Relaxed structures: P-6m2 NbN(10-10) on P-3m1 CaMg2As2(10-11)

12 cells of NbN(10-10) on 3 of CaMg2As2(10-11), with [1-21-3] along [2-1-1-3]; the film is strained by +3.2% and −0.4% in the plane and −0.7% along its normal. The learned potential PET-MAD placed the film on the substrate, for up to three pairs of terminations. DFT then relaxed up to 6 Å on each side of the interface, with the rest of the substrate held and the rest of the film rigid, and the same atoms of each slab alone.

The interface (36 As, 18 Ca, 36 Mg, 60 N and 60 Nb atoms), relaxed in r2SCAN+rVV10:
210
Lattice="2.1677 8.031 0 -13.0063 0 0 0 0 44.8" pbc="T T F"
Mg -10.84 3.81 6.875
Mg -6.505 3.81 6.875
Mg -2.169 3.81 6.875
As -8.672 5.143 7.308
As -4.336 5.143 7.308
As -0.001 5.143 7.308
Ca -10.839 7.335 7.675
Ca -6.504 7.335 7.675
Ca -2.168 7.335 7.675
As -10.84 1.392 7.853
As -6.505 1.392 7.853
As -2.17 1.392 7.853
Mg -8.672 2.651 8.671
Mg -4.337 2.651 8.671
Mg -0.001 2.651 8.671
Mg -8.672 5.541 9.927
Mg -4.336 5.541 9.927
Mg -0.001 5.541 9.927
As -10.84 6.877 10.652
As -6.505 6.877 10.652
As -2.169 6.877 10.652
Ca -10.839 1.017 10.935
Ca -6.503 1.017 10.935
Ca -2.168 1.017 10.935
As -8.672 3.16 11.25
As -4.336 3.16 11.25
As -0.001 3.16 11.25
Mg -10.839 4.477 11.935
Mg -6.503 4.477 11.935
Mg -2.168 4.477 11.935
Mg -10.839 7.329 13.258
Mg -6.503 7.329 13.258
Mg -2.168 7.329 13.258
As -10.839 0.606 13.982
As -6.503 0.606 13.982
As -2.168 0.606 13.982
Ca -8.671 2.765 14.256
Ca -4.335 2.765 14.256
Ca 0 2.765 14.256
As -10.839 4.924 14.53
As -6.503 4.924 14.53
As -2.168 4.924 14.53
Mg -8.671 6.232 15.254
Mg -4.335 6.232 15.254
Mg 0 6.232 15.254
Mg -10.839 1.053 16.578
Mg -6.503 1.053 16.578
Mg -2.168 1.053 16.578
As -8.671 2.362 17.301
As -4.335 2.362 17.301
As 0 2.362 17.301
Ca -10.839 4.52 17.575
Ca -6.503 4.52 17.575
Ca -2.168 4.52 17.575
As -8.671 6.679 17.849
As -4.335 6.679 17.849
As 0 6.679 17.849
Mg -10.839 7.988 18.573
Mg -6.503 7.988 18.573
Mg -2.168 7.988 18.573
Mg -8.671 2.808 19.896
Mg -4.335 2.808 19.896
Mg 0 2.808 19.896
As -6.499 4.123 20.523
As -2.163 4.115 20.565
As -10.835 4.066 20.747
Ca -8.631 6.26 20.907
Ca -4.311 6.276 20.881
Ca -0.024 6.265 20.912
As -4.321 0.389 21.138
As -8.654 0.39 21.199
As 0.016 0.369 21.216
Mg -10.823 1.62 21.724
Mg -6.484 1.707 21.827
Mg -2.157 1.696 21.862
Mg -6.441 4.614 23.076
Mg -2.181 4.586 23.151
Mg -10.804 4.823 23.295
As -8.579 5.939 23.915
As -4.306 5.91 23.873
As -0.021 5.933 23.929
Ca -2.153 8.008 24.207
As -6.453 2.142 24.352
As -2.191 2.174 24.39
Ca -6.388 7.825 24.527
Ca -0.109 0.077 24.598
Mg -8.373 3.608 25.133
Mg -4.434 3.561 25.149
As -10.787 2.224 25.26
Mg -0.26 3.753 25.32
N -6.773 7.392 27.129
N 0.078 0.614 27.166
N -10.421 2.012 27.18
N -3.919 2.062 27.227
N -7.929 3.399 27.192
N -1.304 3.418 27.219
N -5.271 4.624 27.161
N -6.42 0.631 27.272
N 1.133 4.688 27.251
N -9.342 6.027 27.287
N -2.788 6.049 27.281
N -0.305 7.401 27.254
Nb -8.372 1.31 27.842
Nb -1.918 1.337 27.783
Nb -5.863 2.67 27.823
Nb -7.321 5.359 27.818
Nb -4.759 6.685 27.814
Nb -8.784 7.985 27.834
Nb -4.433 0.004 27.891
Nb 0.616 2.674 27.883
Nb -3.326 4.036 27.906
Nb -9.875 4.068 27.877
Nb -0.825 5.397 27.886
Nb 1.691 6.69 27.878
N -9.668 0.673 29.541
N -6.06 6.023 29.535
N -3.168 0.692 29.579
N -7.148 2.017 29.559
N -0.64 2.01 29.559
N -11.114 3.345 29.579
N -4.617 3.355 29.585
N -8.586 4.692 29.575
N -2.079 4.697 29.605
N 0.442 6.04 29.6
N -10.034 7.371 29.583
N -3.532 7.369 29.596
Nb -7.687 0.008 30.395
Nb -1.186 0.018 30.406
Nb -11.658 1.342 30.403
Nb -5.16 1.353 30.412
Nb -9.127 2.68 30.402
Nb -2.625 2.683 30.408
Nb -6.603 4.027 30.395
Nb -0.097 4.022 30.418
Nb -10.575 5.364 30.417
Nb -4.076 5.365 30.411
Nb -8.043 6.698 30.395
Nb -1.546 6.709 30.424
N -6.42 0.678 32.103
N 0.083 0.678 32.103
N -10.395 2.016 32.103
N -3.892 2.016 32.103
N -7.866 3.355 32.103
N -1.362 3.355 32.103
N -5.337 4.693 32.103
N 1.167 4.693 32.103
N -9.311 6.032 32.103
N -2.808 6.032 32.103
N -6.782 7.37 32.103
N -0.279 7.37 32.103
Nb -10.938 0.009 32.94
Nb -4.435 0.009 32.94
Nb -8.409 1.347 32.94
Nb -1.905 1.347 32.94
Nb -5.88 2.686 32.94
Nb 0.624 2.686 32.94
Nb -9.854 4.024 32.94
Nb -3.351 4.024 32.94
Nb -7.325 5.363 32.94
Nb -0.822 5.363 32.94
Nb -4.796 6.701 32.94
Nb 1.707 6.701 32.94
N -9.675 0.678 34.637
N -3.172 0.678 34.637
N -7.146 2.017 34.637
N -0.643 2.017 34.637
N -11.12 3.356 34.637
N -4.617 3.356 34.637
N -8.591 4.694 34.637
N -2.088 4.694 34.637
N -6.062 6.032 34.637
N 0.441 6.032 34.637
N -10.036 7.371 34.637
N -3.533 7.371 34.637
Nb -7.687 0.008 35.483
Nb -1.183 0.008 35.483
Nb -11.661 1.347 35.483
Nb -5.157 1.347 35.483
Nb -9.132 2.685 35.483
Nb -2.629 2.685 35.483
Nb -6.603 4.024 35.483
Nb -0.099 4.024 35.483
Nb -10.577 5.362 35.483
Nb -4.074 5.362 35.483
Nb -8.048 6.701 35.483
Nb -1.545 6.701 35.483
N -6.422 0.677 37.178
N 0.081 0.677 37.178
N -10.396 2.016 37.178
N -3.893 2.016 37.178
N -7.867 3.354 37.178
N -1.364 3.354 37.178
N -5.338 4.693 37.178
N 1.165 4.693 37.178
N -9.312 6.031 37.178
N -2.809 6.031 37.178
N -6.783 7.37 37.178
N -0.28 7.37 37.178
Nb -10.934 0.01 37.961
Nb -4.431 0.01 37.961
Nb -8.405 1.349 37.961
Nb -1.902 1.349 37.961
Nb -5.876 2.687 37.961
Nb 0.627 2.687 37.961
Nb -9.851 4.026 37.961
Nb -3.347 4.026 37.961
Nb -7.322 5.364 37.961
Nb -0.818 5.364 37.961
Nb -4.792 6.703 37.961
Nb 1.711 6.703 37.961

The strained slab of P-6m2 NbN(10-10) alone (60 N and 60 Nb atoms), relaxed in r2SCAN+rVV10:
120
Lattice="2.1677 8.031 0 -13.0063 0 0 0 0 24" pbc="T T F"
N -6.37 0.625 6.687
N 0.133 0.625 6.687
N -10.344 1.963 6.687
N -3.841 1.963 6.687
N -7.815 3.302 6.687
N -1.312 3.302 6.687
N -5.286 4.64 6.687
N 1.217 4.64 6.687
N -9.26 5.979 6.687
N -2.757 5.979 6.687
N -6.731 7.317 6.687
N -0.228 7.317 6.687
Nb -8.357 1.294 7.252
Nb -1.854 1.294 7.252
Nb -5.828 2.633 7.252
Nb 0.675 2.633 7.252
Nb -9.802 3.971 7.252
Nb -3.299 3.971 7.252
Nb -7.273 5.31 7.252
Nb -0.77 5.31 7.252
Nb -4.744 6.648 7.252
Nb 1.759 6.648 7.252
Nb -8.719 7.987 7.252
Nb -2.215 7.987 7.252
N -9.622 0.625 9.013
N -3.119 0.625 9.013
N -7.093 1.964 9.013
N -0.59 1.963 9.013
N -11.067 3.302 9.013
N -4.564 3.302 9.013
N -8.538 4.641 9.013
N -2.035 4.641 9.013
N -6.009 5.979 9.013
N 0.494 5.979 9.013
N -9.983 7.317 9.013
N -3.48 7.317 9.013
Nb -11.609 1.294 9.828
Nb -5.106 1.294 9.828
Nb -9.08 2.633 9.828
Nb -2.576 2.633 9.828
Nb -6.551 3.971 9.828
Nb -0.047 3.971 9.828
Nb -10.525 5.31 9.828
Nb -4.022 5.31 9.828
Nb -7.996 6.648 9.828
Nb -1.493 6.648 9.828
Nb -5.467 7.987 9.828
Nb 1.036 7.987 9.828
N -6.37 0.625 11.524
N 0.133 0.625 11.524
N -10.344 1.963 11.524
N -3.841 1.963 11.524
N -7.815 3.302 11.524
N -1.312 3.302 11.524
N -5.286 4.64 11.524
N 1.217 4.64 11.524
N -9.26 5.979 11.524
N -2.757 5.979 11.524
N -6.731 7.317 11.524
N -0.228 7.317 11.524
Nb -8.358 1.294 12.361
Nb -1.855 1.294 12.361
Nb -5.829 2.633 12.361
Nb 0.674 2.633 12.361
Nb -9.803 3.971 12.361
Nb -3.3 3.971 12.361
Nb -7.274 5.31 12.361
Nb -0.771 5.31 12.361
Nb -4.745 6.648 12.361
Nb 1.758 6.648 12.361
Nb -8.719 7.987 12.361
Nb -2.216 7.987 12.361
N -9.624 0.625 14.058
N -3.121 0.625 14.058
N -7.095 1.964 14.058
N -0.592 1.964 14.058
N -11.069 3.302 14.058
N -4.566 3.302 14.058
N -8.54 4.641 14.058
N -2.037 4.641 14.058
N -6.011 5.979 14.058
N 0.492 5.979 14.058
N -9.985 7.318 14.058
N -3.482 7.318 14.058
Nb -11.61 1.294 14.905
Nb -5.107 1.294 14.905
Nb -9.081 2.632 14.905
Nb -2.578 2.632 14.905
Nb -6.552 3.97 14.905
Nb -0.049 3.97 14.905
Nb -10.526 5.309 14.905
Nb -4.023 5.309 14.905
Nb -7.997 6.647 14.905
Nb -1.494 6.647 14.905
Nb -5.468 7.986 14.905
Nb 1.035 7.986 14.905
N -6.371 0.624 16.6
N 0.132 0.624 16.6
N -10.345 1.962 16.6
N -3.842 1.962 16.6
N -7.816 3.301 16.6
N -1.313 3.301 16.6
N -5.287 4.639 16.6
N 1.216 4.639 16.6
N -9.261 5.978 16.6
N -2.758 5.978 16.6
N -6.732 7.317 16.6
N -0.229 7.317 16.6
Nb -8.355 1.295 17.382
Nb -1.851 1.295 17.382
Nb -5.826 2.634 17.382
Nb 0.678 2.634 17.382
Nb -9.8 3.972 17.382
Nb -3.297 3.972 17.382
Nb -7.271 5.311 17.382
Nb -0.768 5.311 17.382
Nb -4.742 6.649 17.382
Nb 1.762 6.649 17.382
Nb -8.716 7.988 17.382
Nb -2.213 7.988 17.382
